Relaxed structures: Pm-3m ZrRu(110) on P63/mmc BN(0001)

4 cells of ZrRu(110) on 11 of BN(0001), with [001] along [5-4-10]; the film is strained by +3.0% and −3.4% in the plane and +0.8% along its normal. The learned potential PET-MAD placed the film on the substrate, for up to three pairs of terminations. DFT then relaxed up to 6 Å on each side of the interface, with the rest of the substrate held and the rest of the film rigid, and the same atoms of each slab alone.

The interface (66 B, 66 N, 20 Ru and 20 Zr atoms), relaxed in r2SCAN+rVV10:
172
Lattice="-1.2511 6.5011 0 -8.758 -2.1671 0 0 0 43.2" pbc="T T F"
N -7.49 -1.444 7.306
B -8.741 -0.722 7.306
B -6.239 -0.722 7.306
B -3.737 -0.722 7.306
N -8.742 0.723 7.306
N -6.239 0.723 7.306
N -3.737 0.723 7.306
N -1.235 0.723 7.306
B -7.49 1.445 7.306
B -4.988 1.445 7.306
B -2.486 1.445 7.306
N -7.49 2.89 7.306
N -4.988 2.89 7.306
N -2.486 2.89 7.306
B -8.741 3.612 7.306
B -6.239 3.612 7.306
B -3.737 3.612 7.306
B -1.234 3.612 7.306
N -6.239 5.057 7.306
N -3.737 5.057 7.306
N -1.235 5.057 7.306
B -2.486 5.779 7.306
B -7.516 -1.454 10.629
N -8.768 -0.731 10.629
N -6.265 -0.731 10.629
N -3.763 -0.732 10.629
B -8.768 0.713 10.629
B -6.265 0.713 10.629
B -3.763 0.713 10.629
B -1.261 0.713 10.629
N -7.517 1.436 10.629
N -5.014 1.436 10.629
N -2.512 1.436 10.629
B -7.516 2.88 10.629
B -5.014 2.88 10.629
B -2.512 2.88 10.629
N -8.768 3.603 10.629
N -6.266 3.603 10.629
N -3.763 3.603 10.629
N -1.261 3.603 10.629
B -6.265 5.047 10.629
B -3.763 5.047 10.629
B -1.261 5.047 10.629
N -2.512 5.77 10.629
N -7.507 -1.445 13.998
B -8.758 -0.722 13.998
B -6.256 -0.722 13.998
B -3.753 -0.722 13.998
N -8.758 0.722 13.998
N -6.256 0.722 13.998
N -3.753 0.722 13.998
N -1.251 0.722 13.998
B -7.507 1.445 13.998
B -5.005 1.445 13.998
B -2.502 1.445 13.998
N -7.507 2.889 13.998
N -5.005 2.889 13.998
N -2.502 2.889 13.998
B -8.758 3.612 13.998
B -6.256 3.612 13.998
B -3.753 3.612 13.998
B -1.251 3.612 13.998
N -6.256 5.056 13.998
N -3.753 5.056 13.998
N -1.251 5.056 13.998
B -2.502 5.779 13.998
B -7.507 -1.445 17.233
N -8.758 -0.722 17.233
N -6.256 -0.722 17.233
N -3.753 -0.722 17.233
B -8.758 0.722 17.233
B -6.256 0.722 17.233
B -3.753 0.722 17.233
B -1.251 0.722 17.233
N -7.507 1.445 17.233
N -5.005 1.445 17.233
N -2.502 1.445 17.233
B -7.507 2.889 17.233
B -5.005 2.889 17.233
B -2.502 2.889 17.233
N -8.758 3.612 17.233
N -6.256 3.612 17.233
N -3.753 3.612 17.233
N -1.251 3.612 17.233
B -6.256 5.056 17.233
B -3.753 5.056 17.233
B -1.251 5.056 17.233
N -2.502 5.779 17.233
N -7.507 -1.452 20.494
B -8.758 -0.73 20.479
B -6.257 -0.731 20.538
B -3.754 -0.73 20.545
N -8.758 0.715 20.476
N -3.755 0.715 20.542
N -1.253 0.716 20.474
B -7.508 1.437 20.515
B -2.504 1.437 20.504
N -7.507 2.881 20.524
N -2.504 2.883 20.497
B -8.758 3.604 20.494
B -3.755 3.605 20.526
B -1.252 3.605 20.478
N -3.755 5.049 20.519
N -1.252 5.049 20.468
B -2.503 5.772 20.487
N -6.257 0.714 20.551
B -5.006 1.436 20.557
N -5.005 2.882 20.566
B -6.257 3.604 20.554
N -6.256 5.049 20.563
N -8.696 -0.689 23.57
B -1.195 0.747 23.563
N -8.686 3.648 23.629
N -1.199 3.643 23.552
B -1.192 5.09 23.581
N -2.451 5.806 23.557
B -7.435 -1.405 23.701
N -2.464 1.464 23.657
B -2.439 2.908 23.678
B -8.719 0.751 23.751
B -3.66 5.084 23.924
B -3.691 0.752 23.996
B -7.474 2.931 23.991
N -3.674 3.617 23.98
N -7.509 1.489 24.116
N -6.258 -0.726 24.177
N -3.65 -0.686 24.155
B -4.947 2.911 24.231
N -6.207 3.634 24.223
N -4.932 1.453 24.296
B -6.203 5.09 24.439
B -6.259 0.73 24.546
Zr -7.228 -1.352 26.474
Zr -7.953 1.819 26.546
Zr -3.384 3.03 26.511
Ru -6.036 3.931 26.543
Zr -2.858 -0.32 26.575
Ru -5.401 0.881 26.674
Ru -0.971 1.869 26.882
Ru -1.635 5.143 26.877
Zr -5.052 -0.839 28.885
Ru -7.498 0.258 28.895
Zr -0.65 0.254 28.918
Ru -3.2 1.308 28.917
Zr -5.662 2.409 28.883
Ru -8.129 3.526 28.893
Zr -1.297 3.498 28.937
Ru -3.852 4.565 28.882
Zr -7.231 -1.377 31.215
Zr -2.851 -0.293 31.215
Ru -5.354 0.79 31.215
Zr -7.856 1.874 31.215
Ru -0.975 1.874 31.215
Zr -3.477 2.957 31.215
Ru -5.979 4.041 31.215
Ru -1.6 5.124 31.215
Ru -7.545 0.246 33.546
Ru -3.167 1.33 33.546
Ru -8.171 3.497 33.546
Ru -3.792 4.58 33.546
Zr -5.04 -0.835 33.57
Zr -0.661 0.249 33.57
Zr -5.666 2.416 33.57
Zr -1.287 3.499 33.57
Ru -5.358 0.789 35.657
Ru -0.979 1.873 35.657
Ru -5.983 4.04 35.657
Ru -1.604 5.124 35.657
Zr -7.233 -1.377 35.914
Zr -2.854 -0.293 35.914
Zr -7.859 1.874 35.914
Zr -3.48 2.957 35.914

The strained slab of Pm-3m ZrRu(110) alone (20 Ru and 20 Zr atoms), relaxed in r2SCAN+rVV10:
40
Lattice="-1.2511 6.5011 0 -8.758 -2.1671 0 0 0 22.4" pbc="T T F"
Zr -7.148 -1.348 6.532
Zr -2.769 -0.266 6.532
Zr -7.773 1.903 6.532
Zr -3.394 2.986 6.532
Ru -5.271 0.819 6.776
Ru -0.891 1.903 6.776
Ru -5.895 4.07 6.776
Ru -1.517 5.153 6.777
Zr -4.958 -0.807 8.879
Ru -7.46 0.277 8.899
Zr -0.579 0.277 8.879
Ru -3.082 1.36 8.899
Zr -5.584 2.444 8.879
Ru -8.086 3.528 8.899
Zr -1.205 3.527 8.879
Ru -3.707 4.611 8.899
Zr -7.147 -1.348 11.2
Zr -2.768 -0.264 11.2
Ru -5.27 0.819 11.2
Zr -7.773 1.903 11.2
Ru -0.891 1.903 11.2
Zr -3.394 2.986 11.2
Ru -5.896 4.07 11.2
Ru -1.517 5.153 11.2
Ru -7.462 0.275 13.531
Ru -3.083 1.359 13.531
Ru -8.088 3.526 13.531
Ru -3.709 4.609 13.531
Zr -4.957 -0.806 13.555
Zr -0.578 0.278 13.555
Zr -5.582 2.445 13.555
Zr -1.203 3.528 13.555
Ru -5.274 0.818 15.642
Ru -0.895 1.902 15.642
Ru -5.9 4.069 15.642
Ru -1.521 5.152 15.642
Zr -7.15 -1.348 15.899
Zr -2.771 -0.264 15.899
Zr -7.775 1.903 15.899
Zr -3.396 2.986 15.899
